Relaxed structures from a DFT study of one CO2 molecule in densified amorphous SiO2

They can include metastable forms, forms that only their symmetry keeps from distorting, and reference structures, such as a clean host or a free molecule. Many lattices were held, and may come from another functional. Learned potentials proposed many of the starting structures, and made any amorphous part.

A cell of the film with one added CO2 (1 C, 82 O and 40 Si atoms), relaxed in r2SCAN+rVV10:
123
Lattice="11.6234 0.0906 0.259 0.0904 11.5433 0.0613 0.2577 0.0602 11.6599" pbc="T T T"
Si 0.634 8.614 0.147
O 10.357 3.288 0.425
O 11.237 9.956 0.36
O 5.564 3.88 0.671
O 1.413 2.678 0.776
O 4.145 6.662 0.866
C 10.99 3.983 1.117
O 8.32 1.373 1.229
O 9.444 5.981 1.241
Si 3.777 0.317 1.382
O 0.43 7.595 1.369
O 6.956 9.093 1.361
O 4.996 1.393 1.466
O 11.597 4.701 1.815
Si 4.981 2.973 1.883
O 4.238 10.382 1.946
Si 2.08 2.425 2.241
O 2.558 0.876 2.299
O 3.436 3.332 2.278
Si 4.027 6.659 2.494
Si 8.909 1.955 2.63
O 9.175 3.559 2.648
Si 8.952 5.195 2.576
O 7.367 5.447 2.62
O 9.155 9.913 2.604
O 2.455 6.36 2.743
Si 1.295 7.485 2.73
O 1.984 8.95 2.786
Si 7.54 9.612 2.776
O 10.164 0.902 2.898
Si 3.494 9.451 3.034
O 4.41 8.121 3.102
O 5.89 3.304 3.183
O 4.922 5.652 3.361
O 6.884 10.981 3.425
O 1.087 2.627 3.502
Si 6.276 4.82 3.631
Si 10.015 10.926 3.562
O 9.705 5.818 3.846
O 7.877 1.749 3.868
O 0.358 7.091 3.941
O 7.189 8.469 3.881
O 11.36 10.293 4.16
O 3.334 10.337 4.352
Si 7.546 0.322 4.538
Si 10.693 6.559 4.878
O 9.049 11.119 4.851
Si 0.975 2.093 5.046
O 6.972 4.894 5.082
O 0.902 0.483 5.17
Si 6.525 8.649 5.343
Si 0.299 10.572 5.386
O 4.317 0.831 5.459
O 9.942 7.834 5.522
O 5.509 9.873 5.536
Si 4.186 10.78 5.628
O 2.31 2.549 5.828
O 5.795 7.293 5.827
O 1.222 9.34 5.863
O 6.914 0.406 5.998
O 11.319 2.858 6.022
O 11.122 5.498 6.021
O 4.708 3.361 6.293
O 3.331 7.883 6.347
Si 3.748 2.055 6.35
O 7.716 8.934 6.396
O 9.01 3.968 6.51
Si 7.751 4.983 6.503
Si 10.612 4.129 6.726
Si 8.92 7.923 6.762
O 10.83 10.777 6.817
Si 2.397 9.066 6.914
O 8.341 6.429 6.982
Si 4.692 7.322 7.017
O 3.324 10.407 6.961
O 4.338 5.813 7.402
Si 5.056 4.384 7.51
Si 7.14 0.162 7.578
O 6.644 4.602 7.599
O 3.667 1.478 7.871
O 9.662 8.641 8.006
O 6.961 1.68 8.132
Si 10.003 10.243 8.083
O 8.655 11.125 8.11
O 10.948 4.21 8.313
O 5.224 8.231 8.263
O 6.085 10.743 8.264
O 1.888 8.597 8.37
O 0.901 6.125 8.612
O 4.455 3.735 8.848
Si 5.495 9.551 9.194
Si 4.009 2.235 9.252
Si 1.662 7.338 9.361
O 10.871 10.425 9.413
Si 11.491 5.133 9.527
Si 6.792 2.039 9.696
O 4.052 10.019 9.771
O 7.004 3.586 10.013
O 5.26 1.6 10.071
O 2.682 2.385 10.122
O 3.066 6.934 10.088
O 1.501 11.178 10.14
O 0.789 4.174 10.287
O 10.242 5.828 10.317
O 7.93 1.236 10.446
O 5.358 5.676 10.416
O 6.57 9.229 10.395
O 0.61 7.8 10.486
Si 11.535 11.038 10.739
Si 2.889 10.547 10.762
Si 6.483 4.694 11.045
O 10.504 0.743 11.136
Si 2.05 3.525 11.058
Si 3.946 6.035 11.115
O 8.798 7.955 11.212
O 7.768 5.582 11.338
O 3.089 4.699 11.426
Si 9.156 6.377 11.405
O 3.486 0.186 11.548
Si 8.92 0.613 11.524
Si 7.79 9.21 11.49
O 8.65 10.579 11.5
O 2.406 9.29 11.688

A cell of the film with one added CO2 (1 C, 82 O and 40 Si atoms), relaxed in r2SCAN+rVV10:
123
Lattice="11.6575 -0.2439 0.1905 -0.2482 11.7845 -0.1265 0.1936 -0.1264 11.6049" pbc="T T T"
O 1.248 5.705 0.178
O 7.42 7.878 0.232
O 2.718 9.792 0.208
Si 7.076 6.276 0.296
Si 1.638 10.964 0.261
O 4.496 2.808 0.377
Si 10.754 9.185 0.416
O 5.228 9.297 0.496
O 5.641 0.55 0.832
O 3.484 7.434 0.781
O 8.142 5.234 0.919
O -0.083 8.21 0.923
Si 9.716 4.93 0.994
Si 4.226 6.03 0.966
Si 3.777 8.979 1.088
O 10.163 3.387 1.282
O 5.799 6.184 1.318
Si 5.063 1.879 1.567
O 9.83 9.851 1.576
Si 1.611 5.377 1.73
O 1.486 11.33 1.807
O 0.008 1.502 2.042
O 1.014 3.914 2.04
O 3.218 5.237 1.973
O 10.232 5.927 2.164
Si 11.3 2.833 2.314
O 6.258 2.616 2.386
Si 11.268 7.13 2.472
O 3.885 1.571 2.637
O 0.974 6.562 2.663
O 3.633 9.239 2.687
Si 0.792 0.375 2.923
O 6.392 9.089 3.026
C 7.086 8.171 3.216
Si 10.086 9.779 3.192
O 7.791 7.256 3.401
O 10.646 8.258 3.488
O 10.674 3.114 3.75
O 11.17 10.882 3.668
Si 6.515 3.326 3.822
O 5.608 4.657 3.881
O 8.097 3.624 4.021
O 4.502 7.101 3.976
O 8.727 10.228 3.952
O 1.762 0.939 4.079
Si 3.632 8.477 4.118
Si 3.298 1.445 4.15
O 9.012 1.154 4.334
Si 9.344 2.73 4.547
O 2.08 8.138 4.513
Si 4.957 5.794 4.828
Si 8.257 11.525 4.829
O 3.228 2.843 4.937
O 6.887 -0.186 5.032
O 4.298 0.486 5.009
O 6.125 2.35 5.059
O 4.317 9.372 5.298
O 0.966 4.065 5.514
O 3.585 5.261 5.523
Si 5.776 0.863 5.588
Si 2.578 4.012 5.827
O 6.161 6.246 5.826
Si 1.228 8.033 5.883
O 9.841 3.103 6.032
O 11.323 7.319 6.015
O 8.875 6.145 6.187
O 8.937 11.36 6.271
Si 11.281 3.584 6.639
O 1.441 9.499 6.567
Si 4.794 9.333 6.843
Si 7.387 6.177 6.874
Si 10.298 6.421 6.933
O 1.925 6.957 6.89
O 6.388 9.57 7.03
O 5.817 0.873 7.211
O 10.993 5.02 7.299
O 2.65 3.758 7.424
O 4.388 7.869 7.437
O 11.584 2.437 7.71
O 4.205 10.548 7.749
O 7.104 4.893 7.819
O 7.48 7.459 7.824
Si 9.099 11.397 7.863
Si 2.999 7.302 8.069
Si 1.404 9.673 8.186
Si 7.274 8.975 8.261
O 10.885 -0.029 8.388
O 9.992 7.103 8.381
O 8.576 9.948 8.415
Si 5.085 0.153 8.467
O 8.475 0.858 8.589
O 1.738 11.135 8.648
O 11.543 9.107 8.771
Si 11.425 1.421 8.939
Si 2.489 4.438 8.871
O 3.209 5.917 8.863
O 2.408 8.584 8.874
O 3.855 1.086 8.952
Si 7.09 4.387 9.345
O 1.21 1.654 9.44
O 0.963 4.631 9.381
O 8.367 3.421 9.532
Si 10.876 7.853 9.492
Si 2.44 0.647 9.585
O 5.789 3.466 9.66
O 6.505 8.857 9.681
O 6.032 -0.072 9.773
Si 8.755 1.889 9.828
O 0.398 7.122 9.83
O 3.169 3.427 9.928
O 10.356 1.898 10.067
O 7.087 5.649 10.366
Si 0.442 5.665 10.51
Si 4.558 3.627 10.696
O 10.084 8.456 10.785
O 7.888 1.337 11.079
Si 6.837 0.105 11.194
O 2.626 0.315 11.156
O 10.575 5.146 11.164
O 4.477 5.158 11.162
Si 6.785 9.046 11.267
O 0.388 10.362 11.28
O 7.439 10.533 11.396

A cell of the film with one added CO2 (1 C, 82 O and 40 Si atoms), relaxed in r2SCAN+rVV10:
123
Lattice="11.6575 -0.2439 0.1905 -0.2482 11.7845 -0.1265 0.1936 -0.1264 11.6049" pbc="T T T"
O 1.248 5.684 0.206
O 2.97 9.936 0.231
Si 7.099 6.267 0.306
O 7.521 7.853 0.257
Si 1.713 10.923 0.281
O 4.472 2.859 0.376
Si 10.825 9.093 0.422
O 5.413 9.254 0.71
C 9.513 0.375 0.845
O 5.637 0.596 0.754
O 3.514 7.505 0.833
O 8.133 5.175 0.914
Si 9.71 4.882 1.024
Si 4.226 6.076 0.984
O -0.12 8.075 0.955
Si 3.899 9.029 1.165
O 10.211 3.347 1.285
O 5.809 6.186 1.308
Si 5.051 1.898 1.534
O 9.917 9.806 1.568
O 8.871 0.662 1.777
Si 1.612 5.36 1.76
O 1.456 11.208 1.833
O 0.074 1.454 2.011
O 3.222 5.276 1.993
O 1.049 3.88 2.066
O 10.172 5.851 2.247
Si 11.345 2.782 2.321
O 6.245 2.617 2.365
Si 11.218 7.055 2.529
O 3.871 1.561 2.599
O 0.932 6.5 2.721
O 3.716 9.307 2.754
Si 0.793 0.309 2.932
Si 10.057 9.74 3.197
O 10.582 8.208 3.511
O 11.133 10.855 3.689
O 10.703 2.985 3.758
Si 6.537 3.307 3.802
O 5.672 4.666 3.879
O 4.49 7.102 3.933
O 8.659 10.21 3.868
O 8.129 3.565 3.978
O 1.768 0.904 4.066
Si 3.295 1.44 4.121
Si 3.652 8.482 4.145
O 9.02 1.121 4.53
O 2.084 8.174 4.507
Si 9.361 2.695 4.577
Si 5.004 5.822 4.793
O 3.228 2.837 4.917
Si 8.236 11.447 4.853
O 6.62 11.561 4.943
O 4.299 0.474 4.963
O 6.136 2.331 5.035
O 4.355 9.331 5.342
O 1.011 4.142 5.453
O 3.661 5.255 5.521
Si 5.761 0.854 5.576
O 6.211 6.359 5.744
Si 2.614 4.034 5.803
Si 1.24 8.062 5.887
O 9.863 3.207 6.018
O 11.335 7.341 6.04
O 8.89 6.141 6.206
O 8.932 11.112 6.263
Si 11.338 3.624 6.587
O 1.455 9.526 6.575
Si 7.384 6.258 6.848
Si 10.317 6.419 6.949
O 1.965 6.985 6.873
Si 4.778 9.345 6.899
O 5.726 0.899 7.198
O 6.344 9.665 7.163
O 11.058 5.038 7.3
O 2.643 3.79 7.408
O 4.409 7.882 7.517
O 11.686 2.408 7.571
O 4.097 10.57 7.723
O 6.965 5.015 7.792
O 7.513 7.549 7.779
Si 9.088 11.367 7.838
Si 2.995 7.319 8.093
Si 1.385 9.688 8.195
O 10.864 -0.001 8.341
Si 7.26 9.014 8.338
Si 5.001 0.16 8.445
O 8.444 0.883 8.407
O 9.987 7.065 8.408
O 8.552 9.99 8.539
O 11.52 9.081 8.733
O 1.673 11.146 8.698
Si 11.409 1.464 8.843
Si 2.455 4.449 8.863
O 3.172 5.927 8.88
O 2.386 8.599 8.89
O 3.795 1.087 8.993
Si 7.002 4.458 9.298
O 1.144 1.681 9.446
O 8.26 3.462 9.362
O 0.931 4.63 9.388
Si 10.881 7.836 9.494
Si 2.368 0.668 9.623
Si 8.688 1.944 9.627
O 5.713 3.535 9.639
O 5.987 -0.116 9.715
O 10.285 2.068 9.841
O 0.407 7.115 9.848
O 6.511 8.798 9.764
O 3.122 3.447 9.938
O 7.077 5.671 10.37
Si 0.439 5.659 10.538
Si 4.507 3.682 10.702
O 10.11 8.442 10.792
O 7.848 1.356 10.892
Si 6.809 0.119 11.107
O 2.535 0.351 11.201
O 4.421 5.212 11.173
O 10.575 5.152 11.211
Si 6.869 9.031 11.331
O 0.56 10.137 11.268
O 7.436 10.566 11.354
O 10.355 -0.029 11.52

A cell of the film with one added CO2 (1 C, 82 O and 40 Si atoms), relaxed in r2SCAN+rVV10:
123
Lattice="11.6575 -0.2439 0.1905 -0.2482 11.7845 -0.1265 0.1936 -0.1264 11.6049" pbc="T T T"
O 1.25 5.886 0.194
O 7.495 7.857 0.243
Si 1.689 10.929 0.198
Si 7.01 6.296 0.31
O 4.502 2.705 0.376
Si 10.651 9.139 0.356
O 2.854 9.884 0.456
O 5.362 9.281 0.561
O 3.511 7.48 0.757
O 5.698 0.502 0.898
O 8.031 5.202 0.895
Si 9.604 4.978 1.023
Si 4.18 6.049 1.029
O 11.19 7.779 1.034
Si 3.926 8.969 1.175
O 10.017 3.431 1.264
O 5.755 6.246 1.354
O 9.739 9.909 1.454
Si 5.113 1.847 1.6
O 1.757 -0.033 1.688
Si 1.514 5.494 1.75
O 0.912 4.007 1.934
O 11.472 1.371 2.097
O 3.114 5.375 2.072
Si 11.193 2.942 2.262
O 10.003 5.886 2.313
O 6.332 2.6 2.374
Si 11.029 7.126 2.506
O 1.23 9.199 2.486
Si 0.718 0.576 2.744
O 3.95 1.618 2.702
O 0.765 6.597 2.693
O 3.946 9.144 2.796
Si 9.985 9.876 3.067
O 10.418 8.329 3.448
C 1.62 9.857 3.368
O 11.153 10.965 3.428
O 10.665 3.183 3.746
Si 6.546 3.29 3.826
O 1.65 1.212 3.91
O 5.625 4.604 3.872
O 8.664 10.347 3.858
O 4.806 7.066 4.029
O 8.1 3.657 4.089
Si 3.234 1.525 4.161
Si 3.881 8.361 4.215
O 2.022 10.52 4.234
O 8.986 1.212 4.369
Si 9.365 2.774 4.58
O 2.366 7.827 4.575
O 6.804 -0.184 4.933
Si 8.427 -0.208 4.926
Si 5.078 5.727 4.884
O 3.206 2.879 5.025
O 4.196 0.533 5.055
O 6.104 2.329 5.051
O 4.411 9.328 5.403
Si 5.715 0.849 5.566
O 0.994 4.177 5.562
O 3.663 5.286 5.552
O 11.479 7.017 5.789
Si 1.351 7.773 5.837
Si 2.604 4.087 5.893
O 6.261 6.116 5.914
O 9.903 3.116 6.058
O 8.94 6.108 6.166
O 8.798 11.38 6.268
O 1.342 9.275 6.444
Si 11.326 3.614 6.685
Si 10.391 6.385 6.848
Si 7.495 6.108 6.939
Si 4.894 9.273 6.944
O 1.978 6.832 7
O 6.493 9.462 7.044
O 5.89 0.811 7.181
O 10.975 5.002 7.423
O 2.657 3.885 7.498
O 4.444 7.816 7.53
O 11.678 2.454 7.721
Si 9.06 11.43 7.848
O 7.238 4.823 7.883
O 7.6 7.384 7.907
O 4.353 10.493 7.86
Si 1.426 9.715 7.998
O 10.17 7.327 8.145
O 1.815 11.249 8.085
Si 3.03 7.311 8.159
O 10.859 0.016 8.296
Si 7.378 8.918 8.292
O 8.629 9.957 8.419
Si 5.17 0.16 8.48
O 8.468 0.879 8.644
O -0.026 9.558 8.638
O 3.91 1.117 8.835
O 2.422 8.684 8.796
Si 11.446 1.412 8.914
Si 2.469 4.498 8.974
O 3.198 5.98 9.052
Si 2.474 0.562 9.315
O 1.226 1.554 9.42
Si 7.091 4.373 9.419
Si 10.921 8.001 9.39
O 0.94 4.69 9.48
O 8.367 3.428 9.697
O 5.767 3.469 9.689
O 6.581 8.844 9.702
O 6.072 -0.004 9.824
O 0.359 7.203 9.782
Si 8.789 1.89 9.897
O 3.142 3.419 9.969
O 10.4 1.898 10.057
O 6.992 5.679 10.378
Si 0.405 5.786 10.554
O 10.025 8.564 10.629
Si 4.537 3.578 10.739
O 2.701 -0.035 10.781
Si 6.891 0.1 11.243
O 7.96 1.317 11.163
O 4.436 5.073 11.294
O 10.551 5.264 11.254
Si 6.885 9.037 11.283
O 0.464 10.164 11.362
O 7.514 10.532 11.391

A cell of the film with one added CO2 (1 C, 82 O and 40 Si atoms), relaxed in r2SCAN+rVV10:
123
Lattice="11.6575 -0.2439 0.1905 -0.2482 11.7845 -0.1265 0.1936 -0.1264 11.6049" pbc="T T T"
Si 1.555 10.869 0.117
O 1.199 5.889 0.195
O 7.256 7.925 0.175
Si 6.971 6.332 0.34
O 3.535 7.379 0.296
Si 10.527 9.226 0.316
O 4.518 2.647 0.358
O 5.034 9.427 0.379
O 2.361 9.603 0.675
Si 4.182 6.031 0.884
O 5.666 0.509 0.97
O 8.077 5.411 1.046
O 11.288 7.975 1.006
Si 3.699 8.8 1.015
Si 9.641 5.113 1.083
O 1.773 0.141 1.45
O 10.05 3.575 1.365
O 5.705 6.249 1.362
O 9.574 9.872 1.457
Si 5.155 1.9 1.636
Si 1.54 5.623 1.756
O 3.141 5.491 2.006
O 11.567 1.548 2.119
O 0.903 4.202 2.145
O 10.159 6.032 2.319
O 6.421 2.636 2.358
Si 11.212 3.082 2.379
Si 11.152 7.297 2.468
Si 0.789 0.638 2.621
O 0.93 6.866 2.61
O 3.802 8.556 2.617
O 3.821 11.086 2.686
O 4.018 1.893 2.786
Si 10.011 9.95 3.033
C 2.891 10.643 3.234
O 11.185 11.043 3.217
O 10.597 8.47 3.449
O 1.758 1.104 3.839
Si 6.562 3.285 3.844
O 1.955 10.203 3.775
O 10.643 3.222 3.859
O 5.563 4.535 3.927
O 8.735 10.37 3.917
Si 3.27 1.592 4.19
O 8.096 3.689 4.17
O 4.885 6.992 4.226
Si 3.792 8.147 4.181
O 8.945 1.222 4.368
O 2.322 7.622 4.613
Si 9.338 2.768 4.659
O 6.544 11.563 4.819
Si 8.419 -0.199 4.951
Si 5.042 5.609 5.004
O 4.19 0.576 5.107
O 6.135 2.295 5.05
O 3.105 2.864 5.121
O 4.281 9.307 5.248
Si 5.73 0.836 5.588
O 3.582 5.243 5.618
O 0.899 4.121 5.689
O 11.404 6.885 5.757
Si 1.26 7.674 5.814
Si 2.513 4.067 5.981
O 6.195 5.863 6.095
O 9.86 2.995 6.166
O 8.878 6.072 6.182
O 8.755 11.443 6.311
O 1.235 9.202 6.357
Si 11.25 3.541 6.829
Si 4.822 9.233 6.789
Si 10.331 6.324 6.861
O 6.435 9.312 6.892
Si 7.482 6.007 7.029
O 1.839 6.771 7.041
O 5.918 0.813 7.202
O 4.328 7.785 7.377
O 10.859 4.948 7.513
O 2.613 3.837 7.567
O 4.378 10.471 7.749
O 11.624 2.417 7.903
Si 1.366 9.676 7.898
O 1.777 11.214 7.9
Si 8.998 11.403 7.892
O 7.409 4.717 7.988
O 7.529 7.308 7.975
Si 2.963 7.283 8.114
O 10.138 7.328 8.116
Si 7.259 8.866 8.227
O 10.804 -0.057 8.357
O 8.5 9.92 8.382
Si 5.157 0.126 8.459
O -0.05 9.547 8.628
O 8.446 0.846 8.745
O 2.387 8.685 8.718
O 3.863 1.049 8.796
Si 11.426 1.295 9.037
Si 2.459 4.486 9.023
O 3.179 5.977 9.043
Si 2.463 0.392 9.244
Si 10.881 7.993 9.372
O 1.214 1.354 9.529
Si 7.165 4.276 9.506
O 0.927 4.675 9.523
O 6.378 8.879 9.594
O 5.824 3.36 9.669
O 5.995 0.008 9.849
O 0.335 7.206 9.756
O 8.441 3.363 9.869
Si 8.802 1.807 10.026
O 3.143 3.375 9.977
O 10.407 1.74 10.22
O 7.032 5.583 10.454
Si 0.371 5.802 10.547
O 2.536 11.337 10.461
O 9.956 8.53 10.606
Si 4.572 3.478 10.694
O 4.528 4.971 11.23
Si 6.621 9.064 11.19
Si 6.802 0.088 11.281
O 7.918 1.259 11.257
O 10.511 5.336 11.256
O 0.225 10.389 11.309
O 7.369 10.485 11.372

A cell of the film with one added CO2 (1 C, 82 O and 40 Si atoms), relaxed in r2SCAN+rVV10:
123
Lattice="11.7493 -0.0662 -0.1625 -0.0661 11.8733 -0.0341 -0.1629 -0.0379 11.2884" pbc="T T T"
O 8.036 5.264 -0.076
O 3.219 7.37 0.067
O 4.821 9.472 0.095
Si 2.018 6.3 0.239
O 0.634 7.158 0.337
O 2.333 9.89 0.407
Si 9.546 4.991 0.495
Si 10.352 10.559 0.642
O 0.103 11.157 0.57
O 6.827 7.449 0.664
Si 3.485 8.814 0.719
O 10.411 8.942 0.804
O 6.183 1.777 0.946
O 2.159 1.273 1.11
O 10.128 6.325 1.194
Si 11.174 7.554 1.161
O 6.405 11.113 1.284
O 2.202 5.318 1.518
O 9.366 3.81 1.556
O 9.88 11.439 1.927
Si 6.039 0.599 2.105
Si 6.856 7.514 2.271
O 3.517 8.486 2.328
O 11.677 1.616 2.42
Si 1.538 1.627 2.546
O 4.469 4.306 2.47
O 4.51 0.785 2.616
O 5.997 8.817 2.735
Si 2.866 4.504 2.753
O 8.367 7.776 2.798
O 0.107 7.906 2.755
O 6.275 6.148 2.908
Si 10.398 0.771 2.965
O 2.147 3.066 2.977
Si 8.791 3.39 2.999
O 9.15 1.809 3.127
O 7.176 3.676 3.059
Si 5.856 4.626 3.278
O 2.041 0.359 3.428
O 6.822 0.39 3.524
Si 4.548 8.988 3.473
Si 3.607 0.131 3.789
O 8.395 10.182 3.918
O 3.997 10.461 3.857
O 9.628 4.262 4.097
O 2.555 5.384 4.088
Si 8.66 8.605 4.162
Si -0.018 8.232 4.315
O 10.856 0.198 4.425
O 10.189 8.375 4.601
Si 7.332 11.208 4.581
O 0.917 9.505 4.729
O 5.356 4.437 4.803
O 4.842 8.179 4.868
O 0.561 6.963 5.104
O 3.68 0.919 5.214
O 0.418 4.433 5.295
Si 1.48 5.649 5.266
O 7.576 8.062 5.26
Si 10.61 4.014 5.371
O 6.246 10.281 5.373
O 8.127 0.182 5.743
O 10.552 2.454 5.681
Si 6.148 8.694 5.739
Si 11.204 0.997 5.806
O 1.052 1.252 6.212
O 7.528 4.504 6.152
Si 1.547 9.632 6.223
Si 5.915 4.409 6.301
Si 2.585 0.732 6.412
O 2.633 8.468 6.503
O 2.324 11.005 6.515
O 10.052 4.838 6.654
O 2.282 5.874 6.656
O 10.359 0.339 7.043
O 5.324 3.138 7.118
O 5.532 5.749 7.081
Si 8.733 0.535 7.17
Si 8.571 5.081 7.242
O 0.29 9.431 7.234
O 5.945 8.319 7.307
O 8.142 2.023 7.43
Si 2.585 7.208 7.529
O 8.424 6.659 7.585
O 5.084 11.185 7.615
O 3.289 1.443 7.686
Si 5.457 6.971 8.104
Si 4.181 2.712 8.196
O 3.131 3.958 8.308
C 4.299 10.611 8.256
O 3.902 7.126 8.43
O 8.731 9.233 8.37
O 8.091 11.624 8.426
O 10.693 7.559 8.534
O 8.21 4.304 8.633
O 1.438 7.5 8.616
Si 9.109 7.691 8.622
Si 0.24 8.559 8.6
Si 8.302 2.701 8.881
O 0.404 3.69 8.945
O 3.52 10.026 8.905
O 9.823 2.351 9.262
Si 1.95 3.964 9.409
Si 8.272 10.381 9.421
O 6.219 6.645 9.488
O 4.891 2.44 9.635
O 0.341 9.601 9.81
Si 11.038 3.162 9.893
O 7.359 2.102 10.042
O 1.628 0.105 10.113
O 8.633 7.39 10.134
O 1.926 5.327 10.231
O 6.91 9.894 10.164
O 2.379 2.688 10.314
O 5.438 0.055 10.364
Si 5.91 1.61 10.586
O 9.282 10.79 10.616
O 10.459 4.461 10.672
Si 7.301 6.654 10.684
Si 1.064 10.612 10.82
Si 1.48 1.511 10.922
O -0.012 2.136 11.019
Si 5.778 10.55 11.115

A cell of the film with one added CO2 (1 C, 82 O and 40 Si atoms), relaxed in r2SCAN+rVV10:
123
Lattice="11.7493 -0.0662 -0.1625 -0.0661 11.8733 -0.0341 -0.1629 -0.0379 11.2884" pbc="T T T"
O 8.001 5.289 -0.081
O 3.151 7.309 0.002
Si 1.933 6.296 0.303
O 2.431 9.897 0.406
Si 9.505 4.997 0.501
O 0.602 7.219 0.453
Si 3.557 8.752 0.57
Si 10.346 10.571 0.642
O 6.876 7.506 0.706
O 0.145 11.069 0.667
O 6.182 1.644 0.841
O 10.302 8.955 0.825
O 2.179 1.274 1.089
O 10.107 6.32 1.208
Si 11.097 7.595 1.226
O 5.969 10.976 1.157
O 9.311 3.828 1.569
O 2.194 5.35 1.589
O 9.842 11.507 1.874
Si 5.994 0.498 2.019
O 3.753 8.457 2.17
Si 6.92 7.501 2.315
O 11.69 1.638 2.373
Si 1.552 1.629 2.525
O 4.477 4.275 2.479
O 4.59 0.869 2.748
Si 2.883 4.491 2.776
O -0.012 8.025 2.823
O 6.155 8.851 2.808
Si 10.401 0.814 2.923
O 6.232 6.161 2.885
O 8.428 7.62 2.907
O 2.154 3.059 2.977
Si 8.778 3.423 3.029
O 7.165 3.704 3.108
O 9.166 1.85 3.151
O 7.002 0.167 3.261
Si 5.84 4.645 3.302
O 2.061 0.367 3.405
Si 4.642 9.003 3.411
Si 3.612 0.115 3.795
O 3.994 10.443 3.752
O 8.539 10.048 3.917
O 9.637 4.305 4.105
O 2.611 5.34 4.129
Si 8.704 8.478 4.259
O 10.895 0.214 4.358
Si -0.02 8.263 4.404
Si 7.466 11.125 4.454
O 5.317 4.555 4.828
O 10.201 8.229 4.789
O 0.86 9.571 4.848
O 4.848 8.236 4.851
O 0.695 7.006 5.076
O 6.15 1.837 5.237
O 3.65 0.761 5.282
O 0.429 4.492 5.34
Si 1.542 5.663 5.288
O 7.556 8.045 5.331
O 6.305 10.326 5.3
Si 10.623 4.04 5.374
O 8.263 0.123 5.619
O 10.588 2.467 5.625
Si 11.255 1.018 5.728
Si 6.141 8.756 5.742
O 1.09 1.293 6.129
C 5.95 1.238 6.218
O 7.489 4.551 6.176
Si 5.873 4.573 6.324
Si 1.503 9.663 6.348
Si 2.565 0.724 6.495
O 2.626 8.523 6.572
O 10.037 4.82 6.668
O 2.371 5.908 6.657
O 2.226 11.035 6.768
O 10.459 0.326 6.974
O 5.573 5.971 7.03
Si 8.836 0.494 7.068
O 5.774 0.617 7.194
O 5.234 3.394 7.241
O 8.251 1.994 7.321
Si 8.562 5.068 7.264
O 5.932 8.496 7.334
O 0.241 9.361 7.327
O 8.436 6.637 7.648
Si 2.619 7.233 7.555
O 3.244 1.587 7.676
Si 5.48 7.131 8.124
Si 4.091 2.849 8.267
O 8.193 11.591 8.321
O 3.029 4.08 8.399
O 8.826 9.209 8.383
O 3.925 7.227 8.475
O 8.204 4.236 8.622
O 1.457 7.433 8.647
O 10.722 7.452 8.632
Si 9.144 7.662 8.672
Si 0.246 8.476 8.68
Si 8.285 2.625 8.81
O 0.295 3.638 8.94
O 9.762 2.258 9.316
Si 1.813 3.966 9.448
Si 8.352 10.4 9.38
O 6.237 6.753 9.499
O 4.808 2.51 9.685
O 7.271 1.996 9.879
Si 10.963 3.106 9.92
O 0.373 9.511 9.896
O 1.577 0.053 10.127
O 6.985 9.967 10.135
O 5.348 0.022 10.154
O 8.652 7.415 10.184
O 2.298 2.651 10.265
O 1.679 5.269 10.343
Si 5.838 1.549 10.481
O 9.374 10.837 10.559
O 10.398 4.42 10.683
Si 7.303 6.704 10.709
Si 1.437 1.473 10.914
O 4.62 9.274 10.946
Si 5.662 10.506 10.89
Si 1.083 10.56 10.876
O -0.057 2.089 11.041
